Relaxed structures from a DFT study of CH3N(CH)CH2 adsorbed on Cu(111)

They can include metastable forms and reference structures, such as a clean host or a free molecule. Learned potentials proposed many of the starting structures, and made any amorphous part.

A slab (C3Cu64H6N), relaxed in rev-vdW-DF2 with the first 32 atoms held:
74
Lattice="10.2041 0 0 -5.102 8.837 0 0 0 25" pbc="T T F"
Cu 1.276 0.736 6
Cu 3.826 0.736 6
Cu 6.378 0.736 6
Cu 8.929 0.736 6
Cu 0 2.946 6
Cu 2.551 2.946 6
Cu 5.102 2.946 6
Cu 7.653 2.946 6
Cu -1.276 5.155 6
Cu 1.275 5.155 6
Cu 3.826 5.155 6
Cu 6.378 5.155 6
Cu -2.551 7.364 6
Cu 0 7.364 6
Cu 2.551 7.364 6
Cu 5.102 7.364 6
Cu 0 0 8.083
Cu 2.551 0 8.083
Cu 5.102 0 8.083
Cu 7.653 0 8.083
Cu -1.276 2.209 8.083
Cu 1.275 2.209 8.083
Cu 3.826 2.209 8.083
Cu 6.378 2.209 8.083
Cu -2.551 4.418 8.083
Cu 0 4.418 8.083
Cu 2.551 4.418 8.083
Cu 5.102 4.418 8.083
Cu -3.827 6.628 8.083
Cu -1.276 6.628 8.083
Cu 1.276 6.628 8.083
Cu 3.826 6.628 8.083
Cu -0.03 1.497 10.143
Cu 5.065 1.492 10.14
Cu 7.622 1.494 10.141
Cu 6.349 3.704 10.142
Cu -2.576 5.909 10.146
Cu -0.031 5.902 10.148
Cu 2.52 5.899 10.144
Cu 5.08 5.904 10.136
Cu -1.307 8.12 10.148
Cu 1.24 8.112 10.148
Cu 3.798 8.111 10.14
Cu 2.506 1.511 10.192
Cu -1.276 3.683 10.184
Cu 1.247 3.68 10.192
Cu 3.782 3.695 10.155
Cu -3.857 8.131 10.159
Cu 1.186 0.732 12.242
Cu 3.8 0.746 12.195
Cu 8.836 0.717 12.16
Cu 6.329 0.752 12.213
Cu 5.098 2.969 12.193
Cu 7.597 2.969 12.207
Cu -1.31 5.172 12.218
Cu 1.233 5.199 12.188
Cu 3.816 5.211 12.183
Cu 6.352 5.183 12.21
Cu -2.588 7.389 12.212
Cu -0.046 7.384 12.221
Cu 2.501 7.379 12.214
Cu 5.06 7.37 12.205
Cu -0.056 2.939 12.343
Cu 2.605 3.016 12.317
C 0.342 1.871 13.949
C 2.431 3.039 14.326
H -0.399 1.262 14.488
H 2.088 4.061 14.56
N 1.411 2.099 14.719
H 3.36 2.837 14.872
H 2.579 0.748 15.816
C 1.657 1.339 15.946
H 0.82 0.656 16.136
H 1.792 2.024 16.795

A slab (C3Cu64H6N), relaxed in rev-vdW-DF2 with the first 32 atoms held:
74
Lattice="10.2041 0 0 -5.102 8.837 0 0 0 25" pbc="T T F"
Cu 1.276 0.736 6
Cu 3.826 0.736 6
Cu 6.378 0.736 6
Cu 8.929 0.736 6
Cu 0 2.946 6
Cu 2.551 2.946 6
Cu 5.102 2.946 6
Cu 7.653 2.946 6
Cu -1.276 5.155 6
Cu 1.275 5.155 6
Cu 3.826 5.155 6
Cu 6.378 5.155 6
Cu -2.551 7.364 6
Cu 0 7.364 6
Cu 2.551 7.364 6
Cu 5.102 7.364 6
Cu 0 0 8.083
Cu 2.551 0 8.083
Cu 5.102 0 8.083
Cu 7.653 0 8.083
Cu -1.276 2.209 8.083
Cu 1.275 2.209 8.083
Cu 3.826 2.209 8.083
Cu 6.378 2.209 8.083
Cu -2.551 4.418 8.083
Cu 0 4.418 8.083
Cu 2.551 4.418 8.083
Cu 5.102 4.418 8.083
Cu -3.827 6.628 8.083
Cu -1.276 6.628 8.083
Cu 1.276 6.628 8.083
Cu 3.826 6.628 8.083
Cu 2.52 1.488 10.149
Cu 1.243 3.692 10.141
Cu 3.799 3.69 10.143
Cu -2.579 5.912 10.148
Cu -0.029 5.904 10.143
Cu 2.518 5.906 10.134
Cu 5.066 5.906 10.139
Cu -3.855 8.121 10.146
Cu -1.301 8.124 10.148
Cu 3.791 8.128 10.142
Cu -0.054 1.481 10.172
Cu 5.104 1.476 10.184
Cu 7.617 1.514 10.191
Cu -1.32 3.699 10.162
Cu 6.361 3.694 10.158
Cu 1.246 8.133 10.154
Cu 1.231 0.757 12.216
Cu 3.792 0.758 12.218
Cu -0.023 2.971 12.191
Cu 2.512 2.961 12.216
Cu 5.046 2.974 12.191
Cu -1.3 5.217 12.2
Cu 1.237 5.164 12.205
Cu 3.789 5.165 12.206
Cu 6.324 5.225 12.188
Cu 2.518 7.321 12.163
Cu -2.59 7.404 12.218
Cu -0.048 7.378 12.198
Cu 5.069 7.384 12.204
Cu 6.354 0.732 12.336
Cu 8.877 0.719 12.267
Cu 7.622 3.07 12.306
C 7.46 0.587 13.965
C 7.545 2.989 14.312
H 2.462 8.479 14.52
H 6.511 3.271 14.582
N 7.772 1.623 14.742
H -1.968 3.66 14.84
H -0.807 1.926 16.033
C 8.403 1.451 16.052
H 8.518 0.384 16.274
H 7.795 1.937 16.828

A slab (C3Cu64H6N), relaxed in rev-vdW-DF2 with the first 32 atoms held:
74
Lattice="10.2041 0 0 -5.102 8.837 0 0 0 25" pbc="T T F"
Cu 1.276 0.736 6
Cu 3.826 0.736 6
Cu 6.378 0.736 6
Cu 8.929 0.736 6
Cu 0 2.946 6
Cu 2.551 2.946 6
Cu 5.102 2.946 6
Cu 7.653 2.946 6
Cu -1.276 5.155 6
Cu 1.275 5.155 6
Cu 3.826 5.155 6
Cu 6.378 5.155 6
Cu -2.551 7.364 6
Cu 0 7.364 6
Cu 2.551 7.364 6
Cu 5.102 7.364 6
Cu 0 0 8.083
Cu 2.551 0 8.083
Cu 5.102 0 8.083
Cu 7.653 0 8.083
Cu -1.276 2.209 8.083
Cu 1.275 2.209 8.083
Cu 3.826 2.209 8.083
Cu 6.378 2.209 8.083
Cu -2.551 4.418 8.083
Cu 0 4.418 8.083
Cu 2.551 4.418 8.083
Cu 5.102 4.418 8.083
Cu -3.827 6.628 8.083
Cu -1.276 6.628 8.083
Cu 1.276 6.628 8.083
Cu 3.826 6.628 8.083
Cu 2.52 1.488 10.149
Cu 1.243 3.692 10.141
Cu 3.799 3.69 10.143
Cu -2.579 5.912 10.148
Cu -0.029 5.904 10.143
Cu 2.518 5.907 10.134
Cu 5.066 5.906 10.138
Cu -3.855 8.121 10.146
Cu -1.301 8.124 10.148
Cu 3.791 8.127 10.142
Cu -0.054 1.482 10.171
Cu 5.103 1.476 10.184
Cu 7.617 1.513 10.191
Cu -1.319 3.699 10.161
Cu 6.361 3.693 10.159
Cu 1.245 8.133 10.154
Cu 1.231 0.757 12.216
Cu 3.79 0.758 12.218
Cu -0.023 2.971 12.191
Cu 2.511 2.961 12.216
Cu 5.046 2.974 12.191
Cu -1.3 5.217 12.2
Cu 1.237 5.165 12.205
Cu 3.788 5.165 12.205
Cu 6.324 5.224 12.188
Cu 2.518 7.322 12.164
Cu -2.591 7.403 12.218
Cu -0.049 7.377 12.197
Cu 5.069 7.383 12.204
Cu 6.351 0.732 12.336
Cu 8.878 0.718 12.263
Cu 7.623 3.069 12.305
C 7.449 0.578 13.966
C 7.557 2.979 14.313
H 2.453 8.469 14.517
H 6.524 3.26 14.581
N 7.785 1.612 14.737
H -1.956 3.649 14.841
C 8.457 1.435 16.025
H -0.749 1.899 15.971
H 8.57 0.367 16.245
H 7.882 1.929 16.821

A slab (C3Cu64H6N), relaxed in rev-vdW-DF2 with the first 32 atoms held:
74
Lattice="10.2041 0 0 -5.102 8.837 0 0 0 25" pbc="T T F"
Cu 1.276 0.736 6
Cu 3.826 0.736 6
Cu 6.378 0.736 6
Cu 8.929 0.736 6
Cu 0 2.946 6
Cu 2.551 2.946 6
Cu 5.102 2.946 6
Cu 7.653 2.946 6
Cu -1.276 5.155 6
Cu 1.275 5.155 6
Cu 3.826 5.155 6
Cu 6.378 5.155 6
Cu -2.551 7.364 6
Cu 0 7.364 6
Cu 2.551 7.364 6
Cu 5.102 7.364 6
Cu 0 0 8.083
Cu 2.551 0 8.083
Cu 5.102 0 8.083
Cu 7.653 0 8.083
Cu -1.276 2.209 8.083
Cu 1.275 2.209 8.083
Cu 3.826 2.209 8.083
Cu 6.378 2.209 8.083
Cu -2.551 4.418 8.083
Cu 0 4.418 8.083
Cu 2.551 4.418 8.083
Cu 5.102 4.418 8.083
Cu -3.827 6.628 8.083
Cu -1.276 6.628 8.083
Cu 1.276 6.628 8.083
Cu 3.826 6.628 8.083
Cu 5.072 1.488 10.149
Cu 3.794 3.692 10.141
Cu 6.35 3.69 10.143
Cu -2.587 5.906 10.138
Cu -0.028 5.912 10.148
Cu 2.523 5.905 10.143
Cu 5.07 5.907 10.134
Cu -3.862 8.127 10.141
Cu -1.304 8.121 10.146
Cu 1.25 8.125 10.148
Cu -0.036 1.513 10.191
Cu 2.498 1.482 10.171
Cu 7.655 1.476 10.184
Cu -1.292 3.693 10.159
Cu 1.232 3.699 10.161
Cu 3.797 8.133 10.155
Cu 3.783 0.757 12.216
Cu 6.343 0.758 12.218
Cu 2.53 2.972 12.19
Cu 5.064 2.961 12.216
Cu 7.598 2.974 12.191
Cu -1.328 5.225 12.188
Cu 1.252 5.217 12.2
Cu 3.789 5.165 12.205
Cu 6.34 5.165 12.206
Cu 5.07 7.322 12.164
Cu -2.583 7.383 12.204
Cu -0.038 7.403 12.218
Cu 2.504 7.378 12.198
Cu 1.226 0.718 12.262
Cu 8.905 0.733 12.339
Cu -0.028 3.07 12.304
C -0.193 0.583 13.965
C -0.088 2.983 14.312
H 5.017 8.474 14.518
H -1.121 3.264 14.582
N 0.142 1.617 14.736
H 0.605 3.654 14.838
C 0.812 1.44 16.025
H 1.81 1.905 15.973
H 0.925 0.372 16.244
H 0.235 1.933 16.82

A slab (C3Cu64H6N), relaxed in rev-vdW-DF2 with the first 32 atoms held:
74
Lattice="10.2041 0 0 -5.102 8.837 0 0 0 25" pbc="T T F"
Cu 1.276 0.736 6
Cu 3.826 0.736 6
Cu 6.378 0.736 6
Cu 8.929 0.736 6
Cu 0 2.946 6
Cu 2.551 2.946 6
Cu 5.102 2.946 6
Cu 7.653 2.946 6
Cu -1.276 5.155 6
Cu 1.275 5.155 6
Cu 3.826 5.155 6
Cu 6.378 5.155 6
Cu -2.551 7.364 6
Cu 0 7.364 6
Cu 2.551 7.364 6
Cu 5.102 7.364 6
Cu 0 0 8.083
Cu 2.551 0 8.083
Cu 5.102 0 8.083
Cu 7.653 0 8.083
Cu -1.276 2.209 8.083
Cu 1.275 2.209 8.083
Cu 3.826 2.209 8.083
Cu 6.378 2.209 8.083
Cu -2.551 4.418 8.083
Cu 0 4.418 8.083
Cu 2.551 4.418 8.083
Cu 5.102 4.418 8.083
Cu -3.827 6.628 8.083
Cu -1.276 6.628 8.083
Cu 1.276 6.628 8.083
Cu 3.826 6.628 8.083
Cu -0.036 1.488 10.138
Cu 2.523 1.493 10.148
Cu 5.073 1.486 10.143
Cu 7.621 1.488 10.134
Cu -1.311 3.709 10.142
Cu 1.247 3.703 10.146
Cu 3.801 3.706 10.148
Cu 2.521 5.907 10.149
Cu 1.243 8.11 10.141
Cu 3.799 8.109 10.143
Cu 6.348 3.715 10.154
Cu -2.587 5.932 10.191
Cu -0.053 5.9 10.172
Cu 5.104 5.894 10.184
Cu -3.843 8.112 10.159
Cu -1.319 8.117 10.161
Cu 6.339 0.746 12.205
Cu 8.891 0.746 12.206
Cu 1.222 0.806 12.188
Cu 3.803 0.798 12.2
Cu 7.62 2.903 12.163
Cu -0.033 2.965 12.204
Cu 2.512 2.985 12.218
Cu 5.054 2.959 12.198
Cu 1.231 5.175 12.216
Cu 3.792 5.177 12.218
Cu -0.022 7.39 12.191
Cu 2.512 7.379 12.216
Cu 5.046 7.392 12.191
Cu -1.326 5.137 12.264
Cu 6.353 5.151 12.338
Cu -2.58 7.488 12.305
C -2.746 5 13.965
C -2.645 7.401 14.313
H 7.563 4.055 14.518
H -3.678 7.682 14.582
N -2.417 6.035 14.738
H -1.953 8.072 14.84
C -1.756 5.858 16.032
H -0.759 6.325 15.988
H -1.642 4.79 16.251
H -2.34 6.349 16.823
